Relaxed structures from a DFT study of Br on O's site in Al2O3 (R-3c)

They can include metastable forms and reference structures, such as a clean host or a free molecule. Learned potentials proposed many of the starting structures, and made any amorphous part.

A periodic cell (Al76BrO113, charge +3, net moment 2 μB), relaxed in HSE06:
190
Lattice="4.7596 10.9917 -4.3321 7.1393 -9.6178 -4.3321 -11.8989 -1.374 -4.3321" pbc="T T T"
Al 0.022 -0.006 -11.075
Al 0.005 -2.74 -10.601
Al -2.325 1.368 -10.579
Al 2.371 1.376 -10.579
O -0.937 -4.092 -9.755
O -3.126 -2.833 -9.773
O -0.718 -1.259 -9.768
O -0.699 1.265 -9.752
O -3.119 2.831 -9.776
O -3.117 -5.368 -9.749
O 1.646 -2.875 -9.748
O 4.009 -1.38 -9.676
O -3.287 0.017 -9.733
O 1.472 -0.015 -9.744
O 4.016 1.206 -9.708
O 1.666 2.864 -9.744
O -0.926 4.106 -9.747
O -3.116 5.364 -9.745
O 6.185 -0.107 -9.598
Al 7.129 1.351 -9.042
Al -4.76 -5.514 -8.891
Al 0.006 -5.418 -8.918
Al 7.146 -1.474 -8.887
Al -2.354 -1.378 -8.924
Al 2.341 -1.412 -8.874
Al 0.016 2.747 -8.906
Al -4.762 2.768 -8.92
Al 4.686 2.775 -8.889
Al -2.41 6.846 -8.908
Al -4.743 -8.24 -8.419
Al -2.389 -4.127 -8.427
Al 2.391 -4.133 -8.419
Al -4.749 -0.001 -8.357
Al 0.026 0 -8.435
Al 9.584 0.003 -8.419
Al -2.371 4.109 -8.431
Al 2.37 4.138 -8.419
Al -4.772 8.23 -8.439
Al 4.742 -0.084 -8.336
O 7.848 0.032 -7.682
O 5.617 1.446 -7.66
O 7.974 2.655 -7.674
O -3.822 -9.615 -7.579
O -6.434 -8.371 -7.59
O -1.643 -8.344 -7.589
O -4.031 -6.761 -7.574
O 0.732 -6.742 -7.597
O -6.217 -5.508 -7.566
O -1.455 -5.495 -7.59
O 3.312 -5.493 -7.568
O -4.031 -4.236 -7.58
O 0.731 -4.23 -7.586
O 5.494 -4.245 -7.567
O 3.099 -2.657 -7.56
O -6.418 -2.64 -7.591
O -1.642 -2.645 -7.594
O 7.868 -2.615 -7.576
O -3.824 -1.377 -7.582
O 0.927 -1.377 -7.579
O 10.436 -1.368 -7.589
O -6.41 -0.115 -7.589
O -1.62 -0.128 -7.624
O 3.112 -0.132 -7.556
O -4.015 1.488 -7.58
O 0.747 1.486 -7.586
O 10.256 1.503 -7.577
O -1.45 2.741 -7.586
O 3.325 2.736 -7.578
O -6.211 2.764 -7.618
O -4.023 4.006 -7.586
O 0.736 4.004 -7.579
O -6.418 5.614 -7.587
O -1.648 5.583 -7.579
O 3.099 5.619 -7.582
O -3.837 6.858 -7.577
O 0.908 6.87 -7.585
O -6.413 8.13 -7.593
O -4.044 9.701 -7.559
O 5.691 -1.415 -7.505
O 5.462 4.015 -7.541
O -1.655 8.093 -7.549
Al -4.768 -2.759 -6.778
Al -7.135 1.39 -6.82
Al -2.333 1.352 -6.804
Al -7.145 -6.873 -6.738
Al -2.388 -6.858 -6.733
Al 2.377 -6.835 -6.713
Al 0.018 -2.752 -6.738
Al 4.739 -2.786 -6.708
Al 9.524 -2.737 -6.74
Al 2.386 1.365 -6.734
Al -4.777 5.496 -6.743
Al 0.011 5.48 -6.737
Al 4.745 5.525 -6.733
Al -2.553 9.371 -6.59
Al 7.15 1.373 -6.537
Al -4.769 -5.508 -6.252
Al -0.013 -5.481 -6.263
Al -7.165 -1.372 -6.27
Al -2.325 -1.415 -6.304
Al -9.536 2.775 -6.277
Al -4.756 2.785 -6.295
Al 0.03 2.75 -6.263
Al -2.374 6.76 -6.251
Al 2.371 6.886 -6.263
Al 7.134 6.872 -6.258
Al 4.771 -5.503 -6.245
Al 2.388 -1.387 -6.24
Al 7.099 -1.433 -6.206
Al 4.743 2.803 -6.222
O -5.492 -1.49 -5.479
O -2.996 0.113 -5.519
O -5.688 1.398 -5.51
O -7.872 2.715 -5.47
O 4.028 -9.7 -5.412
O 6.439 -8.133 -5.419
O -0.93 -6.861 -5.419
O 3.828 -6.889 -5.436
O -3.116 -5.604 -5.413
O 1.64 -5.599 -5.414
O 6.415 -5.622 -5.402
O -5.51 -4.016 -5.419
O -0.735 -4.005 -5.417
O 4.029 -4.027 -5.401
O 6.208 -2.782 -5.384
O -8.059 -2.746 -5.408
O -3.304 -2.747 -5.427
O 1.455 -2.748 -5.411
O -10.236 -1.485 -5.416
O -0.711 -1.49 -5.423
O 4.031 -1.501 -5.401
O -7.861 0.147 -5.411
O 1.679 0.112 -5.411
O 6.429 0.097 -5.394
O -10.424 1.385 -5.416
O -0.871 1.367 -5.434
O 3.875 1.374 -5.44
O -3.107 2.625 -5.399
O 1.674 2.637 -5.42
O 6.401 2.634 -5.397
O -5.49 4.237 -5.425
O -0.724 4.214 -5.411
O 4.017 4.259 -5.407
O -3.309 5.454 -5.408
O 1.451 5.507 -5.414
O 6.211 5.507 -5.421
O -0.738 6.714 -5.402
O 4.022 6.776 -5.423
O 1.629 8.383 -5.429
O 6.412 8.359 -5.42
O 3.833 9.633 -5.416
O 1.631 -8.083 -5.303
Al -4.636 0.019 -4.934
Al 4.817 -8.208 -4.594
Al -2.379 -4.122 -4.571
Al 2.375 -4.106 -4.572
Al -9.523 -0.003 -4.575
Al 0.046 -0.025 -4.583
Al 4.752 -0.015 -4.571
Al 2.376 4.136 -4.578
Al 4.767 8.243 -4.584
Al -2.367 4.124 -4.545
Al -7.262 1.559 -4.239
Al 2.334 -6.813 -4.065
Al -4.807 -2.825 -4.144
Al 4.757 -2.764 -4.074
Al -0.009 -2.75 -4.089
Al -2.211 1.391 -4.144
Al 2.383 1.383 -4.093
Al -0.002 5.469 -4.086
Al 4.748 5.515 -4.098
O -3.959 1.475 -3.553
O -3.913 -1.295 -3.516
O 0.918 -4.118 -3.253
O 0.73 -1.262 -3.251
O 0.737 1.26 -3.253
O -1.613 2.865 -3.25
O 3.113 2.869 -3.264
O 3.097 5.401 -3.258
O 3.104 -5.388 -3.246
O 3.107 -2.866 -3.242
O -1.67 -2.839 -3.248
O -1.456 0.005 -3.248
O 3.306 0.01 -3.247
O 0.93 4.125 -3.247
Br -5.96 0.018 -3.041
Al 2.382 -1.378 -2.414
Al -2.384 -1.342 -2.379
Al 0.025 2.749 -2.398
Al 0.023 0.002 -1.934

A periodic cell (Al76BrO113, charge +4, net moment 1 μB), relaxed in HSE06:
190
Lattice="4.7596 10.9917 -4.3321 7.1393 -9.6178 -4.3321 -11.8989 -1.374 -4.3321" pbc="T T T"
Al 0.039 -0.005 -11.077
Al 0.017 -2.751 -10.595
Al -2.309 1.37 -10.57
Al 2.39 1.374 -10.593
O 1.66 -2.869 -9.751
O -3.137 -2.809 -9.752
O -0.696 -1.263 -9.769
O -3.297 -0.001 -9.753
O -0.935 4.099 -9.752
O -3.119 -5.362 -9.747
O -0.935 -4.102 -9.739
O 4.042 -1.29 -9.738
O 1.476 -0.005 -9.749
O 6.227 -0.035 -9.719
O 4.016 1.241 -9.702
O -0.697 1.264 -9.743
O -3.135 2.804 -9.747
O 1.665 2.865 -9.743
O -3.114 5.358 -9.737
Al 7.132 1.39 -9.114
Al -4.767 -5.512 -8.902
Al -0.004 -5.465 -8.908
Al -2.305 -1.375 -8.94
Al 2.378 -1.392 -8.914
Al 7.153 -1.443 -8.922
Al 0.023 2.747 -8.912
Al -4.79 2.8 -8.923
Al 4.673 2.772 -8.915
Al -2.392 6.852 -8.9
Al -4.756 -0.007 -8.549
Al -4.741 -8.241 -8.422
Al -2.389 -4.131 -8.428
Al 2.382 -4.123 -8.433
Al 4.73 -0.064 -8.413
Al 0.05 0.002 -8.441
Al 9.595 0.002 -8.388
Al -2.362 4.117 -8.424
Al 2.367 4.142 -8.42
Al -4.751 8.249 -8.419
O 7.84 0.017 -7.691
O 5.63 1.449 -7.709
O 7.964 2.66 -7.695
O -3.837 -9.614 -7.585
O -6.447 -8.367 -7.59
O -1.675 -8.338 -7.594
O -4.043 -6.756 -7.579
O 0.776 -6.797 -7.576
O -6.22 -5.504 -7.575
O -1.452 -5.501 -7.581
O 3.28 -5.529 -7.57
O 5.48 -4.264 -7.581
O -4.035 -4.236 -7.595
O 0.727 -4.249 -7.574
O 3.112 -2.653 -7.589
O -6.422 -2.632 -7.61
O -1.667 -2.63 -7.593
O 7.868 -2.609 -7.577
O 0.938 -1.38 -7.588
O 5.696 -1.393 -7.56
O 10.451 -1.369 -7.565
O -1.62 -0.14 -7.643
O 3.123 -0.126 -7.566
O 0.754 1.491 -7.588
O -1.45 2.74 -7.591
O 3.33 2.74 -7.569
O -6.203 2.766 -7.613
O -4.015 3.969 -7.573
O 0.731 4.016 -7.581
O -6.403 5.609 -7.58
O -1.646 5.601 -7.584
O 3.096 5.621 -7.576
O -3.825 6.862 -7.581
O 0.913 6.905 -7.581
O -6.398 8.127 -7.589
O -1.634 8.136 -7.58
O -4.041 9.725 -7.57
O -3.928 -1.285 -7.478
O -6.27 -0.07 -7.467
O -4.051 1.355 -7.476
O 10.26 1.506 -7.55
O 5.457 4.017 -7.53
Al -4.794 -2.81 -6.762
Al -2.287 1.342 -6.811
Al -7.176 1.443 -6.76
Al -7.143 -6.865 -6.733
Al -2.4 -6.874 -6.739
Al 4.747 -2.779 -6.74
Al 0.029 -2.747 -6.745
Al 9.526 -2.74 -6.737
Al 2.394 1.362 -6.743
Al -4.757 5.508 -6.745
Al 0.004 5.504 -6.743
Al 4.741 5.538 -6.727
Al -2.398 9.573 -6.691
Al 2.279 -6.664 -6.567
Al 7.139 1.369 -6.623
Al -4.767 -5.517 -6.254
Al 4.767 -5.504 -6.26
Al -2.302 -1.441 -6.264
Al 2.391 -1.387 -6.27
Al -9.538 2.771 -6.254
Al 0.052 2.767 -6.272
Al -2.377 6.839 -6.262
Al -0.077 -5.453 -6.244
Al -7.202 -1.389 -6.236
Al 7.106 -1.431 -6.245
Al -4.752 2.82 -6.248
Al 4.727 2.817 -6.227
Al 2.379 6.873 -6.25
Al 7.138 6.883 -6.247
Al -4.745 0.008 -6.067
O 3.796 -6.896 -5.46
O -5.507 -1.5 -5.455
O -7.896 0.147 -5.472
O -3.005 0.088 -5.526
O -0.843 1.349 -5.464
O -5.69 1.432 -5.479
O 4.086 -9.714 -5.351
O 6.434 -8.129 -5.421
O -0.942 -6.847 -5.413
O -3.122 -5.601 -5.413
O 6.4 -5.624 -5.413
O -5.505 -4.018 -5.429
O -0.754 -3.981 -5.415
O 4.018 -4.035 -5.414
O -8.062 -2.76 -5.412
O 6.204 -2.776 -5.411
O -3.315 -2.75 -5.433
O 1.46 -2.743 -5.419
O -10.223 -1.48 -5.426
O -0.692 -1.485 -5.422
O 4.031 -1.516 -5.426
O 1.705 0.114 -5.417
O 6.411 0.107 -5.42
O -10.442 1.388 -5.42
O 3.911 1.378 -5.414
O -3.11 2.576 -5.366
O 1.688 2.636 -5.422
O 6.413 2.638 -5.418
O -7.87 2.669 -5.421
O -5.495 4.25 -5.413
O -0.725 4.212 -5.415
O 4.019 4.268 -5.398
O -3.302 5.464 -5.419
O 1.448 5.506 -5.413
O 6.21 5.517 -5.42
O -0.735 6.733 -5.412
O 4.03 6.776 -5.408
O 1.681 8.364 -5.388
O 6.423 8.363 -5.415
O 3.877 9.639 -5.398
O 1.605 -8.06 -5.348
O 1.583 -5.55 -5.349
Al 4.825 -8.204 -4.583
Al -2.399 -4.114 -4.563
Al 2.378 -4.076 -4.55
Al 4.734 -0.06 -4.591
Al -9.522 0.008 -4.575
Al 0.084 -0.031 -4.584
Al -2.371 4.11 -4.573
Al 2.372 4.14 -4.568
Al 4.793 8.242 -4.57
Al -4.794 -2.765 -4.154
Al -2.177 1.366 -4.229
Al 0 -2.751 -4.089
Al 4.759 -2.773 -4.093
Al -7.195 1.411 -4.148
Al 2.397 1.395 -4.095
Al -0.005 5.478 -4.092
Al 4.742 5.52 -4.088
Al 2.318 -6.814 -4.011
O 0.741 -1.255 -3.254
O -6.548 -0.024 -3.292
O -1.458 0.002 -3.254
O 3.337 0.017 -3.261
Br -4.452 0.306 -3.317
O 0.742 1.263 -3.261
O -1.657 2.82 -3.257
O 3.112 2.881 -3.268
O 3.107 -5.388 -3.236
O 0.924 -4.105 -3.239
O -1.639 -2.852 -3.237
O 3.115 -2.86 -3.246
O -3.883 -1.343 -3.234
O 0.92 4.127 -3.248
O 3.101 5.397 -3.24
Al 2.383 -1.379 -2.405
Al 0.016 2.75 -2.404
Al -2.27 -1.394 -2.322
Al 0.047 0.021 -1.928

A periodic cell (Al76BrO113, charge -1), relaxed in HSE06:
190
Lattice="4.7596 10.9917 -4.3321 7.1393 -9.6178 -4.3321 -11.8989 -1.374 -4.3321" pbc="T T T"
Al -0.001 -0.004 -11.09
Al -2.374 1.383 -10.669
Al 0.008 -2.76 -10.598
Al 2.364 1.375 -10.578
O -3.109 -5.374 -9.753
O -0.919 -4.135 -9.762
O -3.098 -2.863 -9.751
O 1.651 -2.868 -9.755
O -0.716 -1.27 -9.781
O -3.299 0.008 -9.78
O 1.457 -0.014 -9.752
O -0.727 1.266 -9.784
O -3.099 2.867 -9.788
O 1.647 2.877 -9.757
O -0.916 4.141 -9.787
O -3.098 5.402 -9.761
O 4.007 -1.284 -9.741
O 6.15 -0.029 -9.709
O 3.992 1.254 -9.709
O 8.628 0.984 -9.63
Al -2.363 -1.346 -8.978
Al -4.764 -5.497 -8.91
Al 0.017 -5.475 -8.908
Al 2.369 -1.387 -8.903
Al 7.139 -1.395 -8.893
Al 4.726 2.75 -8.875
Al -4.739 2.751 -8.92
Al 0.002 2.759 -8.946
Al -2.386 6.875 -8.902
Al -2.384 -4.141 -8.455
Al -2.385 4.155 -8.47
Al -4.737 -8.246 -8.411
Al 2.409 -4.133 -8.445
Al -4.733 0.004 -8.423
Al 0.017 0.014 -8.443
Al 4.751 -0.007 -8.397
Al 9.511 -0.025 -8.374
Al 2.379 4.124 -8.424
Al -4.761 8.235 -8.428
O 0.784 1.509 -7.656
O -1.402 2.82 -7.681
O -4.049 4.04 -7.658
O -6.411 -8.347 -7.622
O -1.678 -8.344 -7.563
O -4.033 -6.746 -7.583
O 0.681 -6.732 -7.561
O -6.221 -5.484 -7.597
O -1.477 -5.49 -7.578
O 3.293 -5.509 -7.6
O -4.032 -4.232 -7.59
O 0.744 -4.236 -7.603
O 5.482 -4.225 -7.576
O -1.576 -2.693 -7.644
O 7.857 -2.661 -7.571
O -6.408 -2.633 -7.578
O 3.107 -2.637 -7.584
O -3.809 -1.413 -7.605
O 0.938 -1.37 -7.594
O 5.674 -1.382 -7.57
O 10.443 -1.393 -7.568
O -6.387 -0.112 -7.564
O -1.635 -0.129 -7.645
O 3.114 -0.119 -7.572
O -4.001 1.494 -7.614
O 5.481 1.48 -7.56
O 10.253 1.481 -7.603
O -6.208 2.737 -7.574
O 8.052 2.746 -7.599
O 3.306 2.754 -7.574
O 0.75 4.031 -7.587
O -6.411 5.602 -7.585
O -1.652 5.614 -7.591
O 3.111 5.604 -7.579
O -3.841 6.866 -7.586
O 0.915 6.853 -7.589
O -6.408 8.123 -7.59
O -1.674 8.123 -7.568
O -4.05 9.718 -7.573
O -3.809 -9.611 -7.547
O 7.854 -0.158 -7.529
O 5.472 4.019 -7.55
Al -7.139 -6.866 -6.77
Al -2.261 1.545 -6.799
Al -4.752 5.485 -6.752
Al -2.401 -6.864 -6.73
Al 2.298 -6.786 -6.658
Al -4.77 -2.753 -6.739
Al 0.084 -2.766 -6.746
Al 9.513 -2.754 -6.749
Al 4.757 -2.744 -6.744
Al -7.135 1.37 -6.729
Al 2.389 1.37 -6.748
Al 7.142 1.374 -6.741
Al -0.009 5.494 -6.734
Al 4.765 5.509 -6.731
Al -2.444 9.578 -6.694
Al -2.265 -1.598 -6.417
Al -4.761 -5.484 -6.269
Al -0.064 -5.479 -6.254
Al -7.164 -1.379 -6.263
Al 2.396 -1.362 -6.251
Al -4.75 2.746 -6.273
Al -9.493 2.772 -6.263
Al 0.078 2.781 -6.284
Al 2.383 6.817 -6.251
Al -2.387 6.852 -6.251
Al 7.138 6.875 -6.253
Al 4.757 -5.448 -6.247
Al 7.136 -1.379 -6.246
Al 4.766 2.754 -6.24
Al 2.313 -9.627 -6.128
O -0.782 1.394 -5.6
O -3.104 2.76 -5.603
O -0.949 -6.868 -5.404
O -3.115 -5.604 -5.417
O 1.529 -5.552 -5.395
O 6.425 -5.605 -5.411
O -5.494 -4.007 -5.416
O -0.75 -3.99 -5.423
O 4.025 -3.959 -5.418
O -8.059 -2.759 -5.419
O -3.304 -2.795 -5.449
O 1.477 -2.748 -5.425
O 6.22 -2.742 -5.408
O -10.205 -1.513 -5.417
O -5.549 -1.505 -5.378
O -0.684 -1.505 -5.45
O 4.042 -1.464 -5.413
O -7.879 0.115 -5.407
O 1.671 0.118 -5.424
O 6.42 0.114 -5.398
O -10.357 1.43 -5.404
O -5.737 1.385 -5.379
O 3.856 1.375 -5.409
O 1.7 2.646 -5.431
O 6.417 2.637 -5.413
O -7.868 2.662 -5.408
O -5.49 4.233 -5.434
O -0.71 4.237 -5.428
O 4.037 4.235 -5.403
O -3.3 5.494 -5.42
O 1.459 5.47 -5.415
O 6.212 5.495 -5.417
O 4.035 6.743 -5.413
O -0.735 6.75 -5.415
O 1.653 8.233 -5.39
O 6.412 8.345 -5.409
O 3.83 9.58 -5.383
O 1.6 -8.113 -5.342
O 6.717 -8.148 -5.343
O 3.664 -6.579 -5.317
Br -3.047 0.106 -5.211
Al 4.761 -8.232 -4.735
Al -2.386 -4.13 -4.562
Al 2.371 -4.124 -4.571
Al -9.534 -0.004 -4.571
Al 4.775 0.01 -4.569
Al -0.03 0.08 -4.616
Al -2.381 4.035 -4.609
Al 2.392 4.119 -4.566
Al 4.76 8.227 -4.569
Al -5.094 -0.028 -4.395
Al -4.78 -2.773 -4.077
Al -0.004 -2.721 -4.09
Al 4.755 -2.737 -4.101
Al -7.225 1.44 -4.074
Al 2.392 1.373 -4.104
Al -0.014 5.475 -4.089
Al 4.774 5.484 -4.091
Al 2.358 -6.85 -4.042
O -1.67 -2.87 -3.253
O 3.113 -2.851 -3.253
O 0.75 1.269 -3.281
O 3.129 2.86 -3.253
O 3.073 -5.348 -3.207
O 0.907 -4.098 -3.241
O -4.135 -1.303 -3.176
O 0.761 -1.27 -3.249
O -1.382 -0.093 -3.162
O -6.374 0.012 -3.168
O 3.317 0.005 -3.248
O -1.596 2.914 -3.248
O 0.946 4.123 -3.248
O 3.12 5.385 -3.249
O -4.232 1.269 -3.129
Al -2.419 1.371 -2.805
Al 2.393 -1.383 -2.415
Al 0.077 2.747 -2.372
Al -2.429 -1.464 -2.322
Al 0.045 -0.052 -1.905

A periodic cell (Al76BrO113, charge +5), relaxed in HSE06:
190
Lattice="4.7596 10.9917 -4.3321 7.1393 -9.6178 -4.3321 -11.8989 -1.374 -4.3321" pbc="T T T"
Al 0.04 -0.003 -11.079
Al 0.019 -2.746 -10.597
Al -2.305 1.373 -10.575
Al 2.39 1.373 -10.589
O 1.659 -2.869 -9.751
O -0.693 -1.257 -9.768
O -3.293 0 -9.752
O 1.483 -0.006 -9.753
O -0.934 4.096 -9.754
O -3.116 -5.358 -9.747
O -0.936 -4.093 -9.74
O -3.138 -2.803 -9.748
O 4.042 -1.3 -9.731
O 6.22 -0.037 -9.71
O 4.037 1.239 -9.731
O -0.694 1.262 -9.746
O -3.135 2.801 -9.748
O 1.673 2.864 -9.748
O -3.12 5.352 -9.74
Al 7.136 1.382 -9.081
Al -4.764 -5.512 -8.903
Al -0.002 -5.447 -8.912
Al -2.298 -1.376 -8.94
Al 2.374 -1.394 -8.912
Al 7.15 -1.448 -8.919
Al 0.028 2.746 -8.918
Al -4.79 2.81 -8.93
Al 4.685 2.775 -8.923
Al -2.412 6.841 -8.906
Al -4.755 -0.001 -8.562
Al -4.74 -8.241 -8.418
Al -2.39 -4.129 -8.427
Al 2.383 -4.121 -8.432
Al 4.736 -0.068 -8.399
Al 0.05 0.004 -8.44
Al 9.595 0.002 -8.388
Al -2.359 4.114 -8.428
Al 2.373 4.141 -8.421
Al -4.75 8.25 -8.422
O 7.842 0.031 -7.702
O 5.633 1.451 -7.71
O 7.962 2.659 -7.704
O -3.821 -9.613 -7.585
O -6.448 -8.368 -7.594
O -1.64 -8.346 -7.585
O -4.034 -6.76 -7.581
O 0.778 -6.8 -7.584
O -6.219 -5.507 -7.577
O -1.448 -5.501 -7.585
O 3.285 -5.528 -7.574
O 5.484 -4.258 -7.581
O -4.035 -4.236 -7.594
O 0.727 -4.247 -7.573
O 3.112 -2.652 -7.588
O -6.424 -2.629 -7.613
O -1.674 -2.625 -7.587
O 7.872 -2.604 -7.576
O 0.937 -1.376 -7.587
O 5.701 -1.392 -7.554
O 10.453 -1.364 -7.567
O -1.628 -0.14 -7.628
O 3.126 -0.124 -7.572
O 0.76 1.492 -7.595
O 10.257 1.508 -7.561
O -1.448 2.741 -7.591
O 3.337 2.735 -7.579
O -6.195 2.764 -7.61
O -4.011 3.965 -7.571
O 0.736 4.013 -7.584
O -6.403 5.612 -7.582
O -1.647 5.602 -7.587
O 3.1 5.624 -7.579
O -3.828 6.862 -7.583
O 0.91 6.884 -7.583
O -6.396 8.133 -7.592
O -1.643 8.142 -7.584
O -4.004 9.733 -7.578
O -3.936 -1.271 -7.458
O -6.261 -0.06 -7.46
O -4.047 1.346 -7.459
O 5.463 4.012 -7.544
Al -4.799 -2.815 -6.768
Al -2.284 1.349 -6.814
Al -7.173 1.448 -6.771
Al -7.146 -6.866 -6.738
Al -2.392 -6.871 -6.737
Al 4.747 -2.778 -6.739
Al 0.026 -2.743 -6.745
Al 9.53 -2.737 -6.738
Al 2.4 1.362 -6.748
Al -4.76 5.509 -6.746
Al 0.003 5.494 -6.739
Al 4.743 5.537 -6.732
Al -2.415 9.537 -6.656
Al 2.284 -6.666 -6.577
Al 7.144 1.372 -6.62
Al -4.766 -5.528 -6.26
Al 4.772 -5.497 -6.256
Al -2.308 -1.437 -6.25
Al 2.392 -1.391 -6.272
Al -9.538 2.779 -6.259
Al 0.066 2.772 -6.284
Al -2.377 6.826 -6.263
Al 7.134 6.885 -6.253
Al -0.075 -5.448 -6.243
Al -7.205 -1.398 -6.243
Al 7.107 -1.436 -6.237
Al -4.744 2.825 -6.245
Al 4.73 2.817 -6.233
Al 2.379 6.873 -6.249
Al -4.746 -0.002 -6.122
O 3.8 -6.896 -5.471
O -5.52 -1.506 -5.456
O -3.026 0.101 -5.468
O -0.818 1.342 -5.486
O -5.674 1.428 -5.456
O 4.059 -9.699 -5.391
O 1.621 -8.087 -5.385
O 6.438 -8.126 -5.421
O -0.935 -6.847 -5.416
O -3.12 -5.603 -5.416
O 1.585 -5.557 -5.355
O 6.407 -5.624 -5.412
O -5.518 -4.031 -5.437
O -0.758 -3.976 -5.415
O 4.017 -4.033 -5.414
O -8.067 -2.763 -5.416
O 6.203 -2.777 -5.408
O -3.328 -2.748 -5.422
O 1.453 -2.739 -5.418
O -10.219 -1.474 -5.427
O -0.699 -1.48 -5.417
O 4.03 -1.517 -5.428
O -7.857 0.145 -5.428
O 1.715 0.112 -5.418
O 6.414 0.109 -5.419
O -10.428 1.387 -5.419
O 3.916 1.378 -5.416
O 1.695 2.637 -5.423
O 6.418 2.642 -5.419
O -7.864 2.677 -5.431
O -0.722 4.21 -5.416
O -5.493 4.25 -5.413
O 4.024 4.267 -5.401
O -3.303 5.464 -5.42
O 1.45 5.506 -5.411
O 6.207 5.52 -5.423
O -0.735 6.731 -5.414
O 4.028 6.78 -5.412
O 1.675 8.369 -5.39
O 6.419 8.368 -5.421
O 3.865 9.647 -5.4
O -3.098 2.575 -5.348
Al 4.822 -8.204 -4.595
Al -2.398 -4.119 -4.564
Al 2.373 -4.074 -4.555
Al 4.73 -0.063 -4.6
Al -9.516 0.007 -4.573
Al 0.102 -0.041 -4.596
Al -2.367 4.129 -4.569
Al 2.377 4.142 -4.572
Al 4.79 8.245 -4.574
Al -4.81 -2.839 -4.171
Al -2.095 1.415 -4.248
Al -7.214 1.453 -4.168
Al 4.757 -2.777 -4.093
Al -0.012 -2.75 -4.086
Al 2.397 1.397 -4.098
Al 0.002 5.48 -4.09
Al 4.743 5.524 -4.091
Al 2.325 -6.811 -4.022
Br -4.664 0.139 -3.479
O 0.721 -1.247 -3.251
O -1.526 0.023 -3.252
O 3.337 0.026 -3.255
O 0.727 1.26 -3.268
O -1.639 2.838 -3.254
O 3.115 2.874 -3.262
O 3.106 -5.386 -3.241
O 0.919 -4.102 -3.243
O 3.11 -2.857 -3.249
O -1.665 -2.833 -3.24
O -4.026 -1.407 -3.162
O -6.35 0.026 -3.197
O 0.927 4.127 -3.247
O 3.105 5.397 -3.242
Al 2.377 -1.379 -2.407
Al 0.028 2.756 -2.395
Al -2.297 -1.38 -2.31
Al 0.043 0.024 -1.922
